Relaxed structures from a DFT study of interstitial O in amorphous In-Ga-Zn oxide (In:Ga:Zn = 2:1:1)

They can include metastable forms and reference structures, such as a clean host or a free molecule. Learned potentials proposed many of the starting structures, and made any amorphous part.

A periodic cell (Ga18In36O100Zn18, charge -1, net moment 1 μB), relaxed in HSE06:
172
Lattice="12.9428 0 0 0 12.9428 0 0 0 12.9428" pbc="T T T"
O 7.267 1.603 0.026
O 8.783 11.658 0.031
O 9.19 3.995 0.11
O 7.027 8.893 0.102
O 1.845 2.742 0.253
O 10.176 0.966 0.516
In 12.429 9.198 0.505
O 2.384 12.538 0.476
O 9.973 8.653 0.637
Zn 5.508 10.055 0.705
In 3.576 1.356 0.805
Zn 6.953 7.141 0.824
O 12.244 2.988 0.931
In 1.475 6.24 0.942
Zn 8.523 9.935 0.903
In 4.907 4.891 1.128
O 3.7 9.514 1.224
O 11.162 11.243 1.403
O 6.117 11.734 1.379
Zn 2.649 11.146 1.792
Ga 8.758 4.542 1.864
Ga 0.923 2.96 2.015
O 10.719 5.201 2.031
O 5.447 6.855 2.006
O 12.354 7.764 2.032
O 0.84 10.255 2.007
Zn 9.377 12.335 1.962
In 7.021 2.046 2.099
O 8.292 6.376 2.14
In 10.831 2.05 2.17
O 6.781 4.188 2.159
In 10.27 7.269 2.211
O 4.997 1.798 2.378
O 1.007 4.782 2.398
O 2.33 1.924 2.689
O 9.012 2.901 2.717
O 2.229 7.159 2.674
Ga 12.429 11.433 2.689
O 3.741 4.822 2.83
O 8.447 10.602 2.831
O 7.803 0.301 2.938
In 4.119 8.148 3.042
Ga 6.744 11.557 3.092
O 0.296 0 3.222
Zn 12.112 4.656 3.327
In 0.901 8.652 3.331
O 10.528 0.378 3.426
O 5.473 9.87 3.383
O 3.101 12.085 3.419
O 12.396 2.701 3.486
In 6.55 5.818 3.586
Ga 1.99 0.51 3.83
In 4.06 3.033 3.824
Ga 2.166 5.478 3.845
O 11.78 10.332 3.99
O 10.056 7.796 4.231
O 2.785 9.23 4.489
In 9.658 10.044 4.504
O 5.365 7.216 4.62
In 8.873 0.916 4.687
O 12.932 5.701 4.695
Zn 6.3 8.851 4.834
In 4.129 10.93 4.836
O 6.065 12.066 4.772
In 12.147 0.959 4.861
O 2.366 3.929 4.858
O 5.505 4.411 4.954
O 7.303 2.219 5.243
O 7.96 5.512 5.197
Zn 11.612 7.227 5.19
O 0.224 8.408 5.245
O 2.695 6.647 5.288
Zn 5.818 0.92 5.488
O 1.291 1.122 5.479
O 4.143 1.806 5.497
O 8.002 9.196 5.51
O 8.839 11.947 5.629
Zn 8.726 7.295 5.692
Ga 12.448 10.182 5.818
O 10.445 1.707 5.852
Ga 7.083 3.955 5.857
In 4.407 5.834 6.07
O 12.326 12.127 6.106
Ga 2.013 8.29 6.185
O 10.731 9.816 6.344
O 5.412 9.914 6.316
O 3.178 12.053 6.316
In 2.438 2.737 6.515
Ga 0.212 5.463 6.5
Zn 1.279 12.217 6.506
In 7.199 10.987 6.676
O 1.105 10.108 6.827
O 11.46 6.25 6.889
Zn 10.327 11.633 6.943
O 1.161 6.852 7.368
O 0.84 4.052 7.504
O 3.62 4.43 7.512
O 5.397 6.975 7.5
O 5.988 12.851 7.457
Ga 10.077 1.799 7.645
O 8.782 7.498 7.637
O 6.752 4.329 7.666
O 3.175 8.745 7.68
Ga 4.077 12.81 7.694
Ga 4.997 8.792 7.759
O 8.244 1.839 8.019
O 2.985 1.385 8.089
O 10.618 3.446 8.24
O 8.716 10.684 8.183
O 10.384 0.075 8.272
Zn 12.471 7.56 8.285
Zn 10.446 5.582 8.412
In 7.19 6.398 8.352
Zn 2.243 5.505 8.459
Zn 5.019 3.639 8.592
Ga 9.305 8.968 8.644
Ga 6.896 0.867 8.824
O 0.111 1.561 8.816
In 2.058 10.164 8.822
Zn 8.267 3.527 8.922
O 11.109 8.798 8.874
O 6.306 9.349 8.851
O 3.767 11.519 8.957
In 12.472 3.64 9.235
O 8.802 5.331 9.336
O 0.416 11.451 9.322
O 5.533 1.924 9.395
Ga 1.829 1.455 9.503
O 12.227 5.79 9.483
In 11.964 0.04 9.637
Zn 9.054 11.941 9.646
O 0.848 8.589 9.675
O 2.368 5.876 10.326
O 6.681 6.76 10.323
In 12.213 9.914 10.253
O 7.567 12.931 10.31
O 1.438 3.068 10.424
O 10.293 1.407 10.533
O 4.649 4.251 10.456
O 8.78 8.814 10.524
O 10.69 11.466 10.566
O 2.332 0.355 10.829
O 7.68 3.298 10.829
In 6.565 8.994 10.849
In 0.521 6.858 10.899
In 4.104 12.027 10.925
In 4.759 6.221 11.109
O 11.513 3.351 11.176
O 2.513 10.658 11.239
O 4.548 8.223 11.27
In 5.784 2.498 11.432
In 8.025 5.332 11.372
In 2.787 4.087 11.643
O 11.747 8.294 11.607
O 12.704 0.334 11.734
O 5.707 10.838 11.668
Ga 9.93 8.057 11.759
Ga 1.313 12.073 11.912
O 9.751 6.275 12.041
O 4.944 0.588 12.091
In 9.084 2.15 12.054
In 0.136 2.311 12.074
O 12.845 10.791 12.178
In 2.98 8.968 12.28
O 0.161 5.469 12.461
In 10.944 12.173 12.51
In 6.886 12.472 12.458
O 6.322 5.637 12.618
O 1.267 7.99 12.704
In 11.176 4.789 12.767
O 4.436 3.166 12.884
O 3.314 5.741 12.873

A periodic cell (Ga18In36O100Zn18, charge -2), relaxed in r2SCAN:
172
Lattice="12.9428 0 0 0 12.9428 0 0 0 12.9428" pbc="T T T"
O 8.748 11.636 0.018
O 9.165 4.005 0.125
O 7.018 8.893 0.092
O 1.847 2.727 0.256
In 12.393 9.274 0.504
O 2.422 12.527 0.461
O 9.977 8.693 0.64
O 10.125 0.966 0.651
Zn 5.496 10.065 0.691
In 3.596 1.354 0.806
Zn 6.96 7.146 0.808
In 1.473 6.259 0.94
Zn 8.495 9.933 0.909
O 12.244 2.992 0.961
In 4.909 4.896 1.129
O 3.689 9.513 1.212
O 11.196 11.244 1.3
O 6.088 11.759 1.353
Zn 2.646 11.146 1.783
Ga 8.757 4.545 1.881
Zn 9.381 12.356 1.926
Ga 0.934 2.959 2.014
O 5.456 6.863 1.998
O 12.363 7.763 1.999
O 0.832 10.296 2.004
In 7.052 2.05 2.056
O 10.723 5.206 2.054
O 8.291 6.393 2.141
In 10.836 2.053 2.239
O 6.782 4.199 2.162
In 10.273 7.287 2.203
O 5.019 1.807 2.38
O 1.009 4.785 2.399
O 2.343 1.939 2.714
O 2.227 7.167 2.676
Ga 12.387 11.475 2.662
O 9.008 2.922 2.773
O 3.744 4.838 2.846
O 8.431 10.601 2.826
O 7.81 0.294 2.919
In 4.121 8.15 3.041
Ga 6.721 11.577 3.064
O 0.292 0.027 3.204
Zn 12.118 4.665 3.333
In 0.893 8.678 3.305
O 5.487 9.862 3.348
O 3.1 12.104 3.396
O 10.536 0.308 3.459
O 12.404 2.717 3.533
In 6.565 5.832 3.595
Ga 1.984 0.513 3.848
In 4.074 3.037 3.837
Ga 2.152 5.497 3.853
O 11.752 10.341 3.959
O 10.046 7.802 4.232
O 2.776 9.261 4.477
In 9.626 10.056 4.518
O 5.385 7.236 4.634
In 8.846 0.862 4.698
O 0.024 5.705 4.69
O 6.004 12.101 4.705
Zn 6.337 8.883 4.799
In 4.129 10.956 4.82
In 12.141 0.937 4.88
O 2.381 3.961 4.884
O 5.523 4.407 4.969
O 7.296 2.212 5.239
O 7.982 5.515 5.219
Zn 11.602 7.229 5.184
O 0.212 8.399 5.217
O 2.723 6.689 5.267
Zn 5.817 0.917 5.476
O 1.276 1.124 5.497
O 4.124 1.789 5.516
O 8.006 9.158 5.58
Zn 8.742 7.284 5.714
O 8.788 11.901 5.678
O 10.423 1.722 5.819
Ga 12.449 10.166 5.795
Ga 7.108 3.944 5.872
In 4.409 5.838 6.073
O 12.337 12.09 6.102
Ga 2.026 8.313 6.169
O 5.4 9.914 6.279
O 3.122 12.036 6.319
O 10.739 9.773 6.351
In 2.409 2.742 6.525
Ga 0.194 5.441 6.502
Zn 1.245 12.204 6.582
O 1.093 10.031 6.846
O 11.459 6.246 6.866
In 7.183 10.912 6.857
Zn 10.292 11.552 6.995
O 1.197 6.821 7.342
O 5.955 12.86 7.394
O 0.799 4.039 7.531
O 3.626 4.425 7.522
O 5.426 6.972 7.511
Ga 10.044 1.716 7.604
O 6.806 4.315 7.687
O 8.874 7.482 7.68
O 3.195 8.733 7.68
Ga 5.011 8.787 7.729
Ga 4.05 12.851 7.654
O 8.216 1.79 8.013
O 2.916 1.382 8.088
O 10.418 0.036 8.231
Zn 12.615 7.621 8.245
O 10.484 3.321 8.339
O 8.787 10.716 8.262
In 7.225 6.374 8.356
Zn 2.237 5.468 8.471
Zn 10.42 6.037 8.505
Zn 5.053 3.647 8.585
Ga 9.357 9.006 8.692
Ga 6.844 0.856 8.795
O 6.358 9.426 8.761
In 2.117 10.195 8.832
O 0.023 1.583 8.864
Zn 8.46 3.532 8.898
O 11.145 8.659 8.893
O 3.833 11.536 8.913
O 0.439 11.487 9.229
In 12.34 3.671 9.257
O 5.486 1.922 9.378
O 8.86 5.386 9.376
Ga 1.758 1.473 9.508
O 12.207 5.823 9.489
In 11.909 0.012 9.69
O 0.917 8.573 9.659
Zn 9.102 12.125 9.769
In 12.287 9.886 10.232
O 7.338 12.768 10.23
O 2.38 5.876 10.321
O 6.684 6.798 10.313
O 1.386 3.101 10.429
O 4.676 4.256 10.444
O 8.778 8.788 10.526
O 10.718 11.227 10.522
O 2.346 0.386 10.816
O 10.08 0.724 10.823
O 7.755 3.287 10.77
In 6.571 9.024 10.809
In 0.52 6.859 10.916
In 4.148 12.075 10.878
In 4.748 6.24 11.085
O 11.392 3.346 11.233
O 4.534 8.256 11.179
O 2.556 10.682 11.152
In 5.838 2.515 11.419
In 8.044 5.323 11.387
In 2.79 4.075 11.644
O 11.769 8.274 11.618
O 5.681 10.816 11.677
O 12.725 0.329 11.76
Ga 9.946 8.08 11.768
Ga 1.341 12.091 11.903
In 9.227 2.163 11.99
O 4.954 0.614 12.093
In 0.099 2.332 12.074
O 9.753 6.304 12.094
O 0.025 10.754 12.117
In 2.977 9.001 12.239
In 10.821 12.247 12.403
In 6.886 12.493 12.422
O 0.189 5.426 12.455
O 6.324 5.641 12.606
O 1.275 8 12.694
In 11.173 4.808 12.8
O 7.315 1.633 12.919
O 4.451 3.174 12.877
O 3.324 5.756 12.866

A periodic cell (Ga18In36O100Zn18, charge -2), relaxed in HSE06:
172
Lattice="12.9428 0 0 0 12.9428 0 0 0 12.9428" pbc="T T T"
O 8.736 11.651 0.027
O 9.187 3.992 0.115
O 7.012 8.894 0.103
O 1.854 2.74 0.241
In 12.409 9.268 0.505
O 2.431 12.534 0.453
O 10.114 0.972 0.663
O 9.948 8.664 0.652
Zn 5.495 10.07 0.695
In 3.595 1.363 0.784
Zn 6.961 7.144 0.822
In 1.503 6.241 0.928
Zn 8.499 9.942 0.911
O 12.255 2.973 0.953
In 4.921 4.878 1.123
O 3.688 9.514 1.209
O 11.201 11.241 1.282
O 6.097 11.76 1.358
Zn 2.643 11.151 1.779
Ga 8.765 4.549 1.863
Zn 9.369 12.374 1.934
Ga 0.936 2.965 1.998
O 10.733 5.215 2.034
O 5.453 6.845 2.002
O 12.352 7.799 2.013
O 0.831 10.289 2.022
In 7.047 2.056 2.051
O 8.298 6.381 2.146
In 10.832 2.065 2.233
O 6.783 4.197 2.153
In 10.279 7.284 2.213
O 5.012 1.826 2.355
O 1.019 4.788 2.396
O 2.334 1.934 2.69
O 2.245 7.161 2.661
Ga 12.379 11.462 2.654
O 9.009 2.933 2.752
O 3.75 4.815 2.828
O 8.434 10.624 2.836
O 7.797 0.32 2.935
In 4.135 8.147 3.038
Ga 6.728 11.592 3.067
O 0.271 0.02 3.192
Zn 12.125 4.662 3.328
In 0.92 8.661 3.292
O 5.476 9.861 3.356
O 3.076 12.094 3.407
O 10.52 0.34 3.458
O 12.394 2.714 3.52
In 6.566 5.821 3.589
Ga 1.962 0.514 3.815
In 4.069 3.028 3.826
Ga 2.179 5.485 3.84
O 11.718 10.37 3.963
O 10.049 7.805 4.232
O 2.796 9.246 4.475
In 9.626 10.058 4.521
O 5.395 7.229 4.619
In 8.849 0.87 4.706
O 12.936 5.706 4.699
O 5.997 12.102 4.7
Zn 6.322 8.885 4.812
In 4.134 10.954 4.811
In 12.138 0.938 4.865
O 2.379 3.947 4.867
O 5.522 4.415 4.961
O 7.974 5.519 5.209
Zn 11.618 7.246 5.182
O 0.223 8.426 5.193
O 7.31 2.215 5.263
O 2.728 6.675 5.257
Zn 5.821 0.92 5.487
O 1.279 1.132 5.467
O 4.139 1.815 5.511
O 8.007 9.168 5.563
Zn 8.743 7.291 5.717
O 8.782 11.912 5.684
O 10.43 1.695 5.834
Ga 12.448 10.186 5.782
Ga 7.104 3.954 5.865
In 4.417 5.844 6.065
O 12.354 12.103 6.081
Ga 2.026 8.317 6.161
O 10.747 9.789 6.347
O 5.415 9.927 6.297
O 3.145 12.039 6.304
In 2.421 2.744 6.51
Ga 0.184 5.453 6.506
Zn 1.267 12.214 6.529
O 1.093 10.044 6.834
In 7.196 10.917 6.837
O 11.461 6.278 6.881
Zn 10.282 11.551 7.006
O 1.196 6.832 7.328
O 5.949 12.86 7.409
O 0.794 4.045 7.523
O 3.626 4.435 7.508
O 5.431 6.979 7.491
Ga 10.054 1.705 7.618
O 6.808 4.325 7.678
O 8.843 7.493 7.689
O 3.191 8.749 7.673
Ga 5.006 8.79 7.736
Ga 4.046 12.838 7.659
O 8.229 1.778 8.035
O 2.905 1.374 8.07
O 10.432 0.028 8.252
O 10.498 3.308 8.345
Zn 12.606 7.623 8.253
O 8.764 10.71 8.265
In 7.213 6.375 8.36
Zn 2.228 5.47 8.464
Zn 10.421 6.043 8.521
Zn 5.056 3.666 8.581
Ga 9.333 9.003 8.716
Ga 6.842 0.858 8.802
O 6.329 9.403 8.801
In 2.089 10.191 8.824
O 0.021 1.576 8.897
Zn 8.467 3.526 8.903
O 11.12 8.663 8.914
O 3.797 11.539 8.92
In 12.349 3.666 9.255
O 0.42 11.461 9.263
O 5.495 1.939 9.378
O 8.849 5.382 9.366
Ga 1.764 1.465 9.504
O 12.216 5.821 9.488
In 11.917 0.004 9.712
O 0.895 8.57 9.662
Zn 9.109 12.136 9.778
O 7.347 12.786 10.241
O 2.355 5.864 10.323
O 6.683 6.781 10.314
In 12.268 9.879 10.252
O 1.413 3.084 10.428
O 4.675 4.272 10.442
O 8.766 8.782 10.548
O 10.721 11.241 10.551
O 2.337 0.361 10.802
O 10.089 0.741 10.847
O 7.752 3.287 10.785
In 6.56 9.014 10.83
In 0.518 6.854 10.92
In 4.136 12.057 10.882
In 4.775 6.229 11.114
O 11.451 3.362 11.226
O 4.544 8.229 11.232
O 2.567 10.666 11.163
In 5.836 2.505 11.409
In 8.046 5.318 11.374
In 2.801 4.076 11.623
O 11.761 8.278 11.638
O 5.679 10.819 11.676
O 12.726 0.321 11.777
Ga 9.94 8.068 11.784
Ga 1.341 12.079 11.902
In 9.196 2.146 12.011
O 4.948 0.607 12.074
In 0.115 2.321 12.067
O 9.755 6.285 12.067
O 0.047 10.731 12.123
In 2.978 8.996 12.247
In 10.808 12.264 12.415
In 6.873 12.488 12.422
O 0.175 5.459 12.475
O 6.342 5.636 12.611
O 1.292 7.984 12.696
In 11.179 4.801 12.785
O 7.298 1.624 12.923
O 4.46 3.17 12.854
O 3.337 5.729 12.862
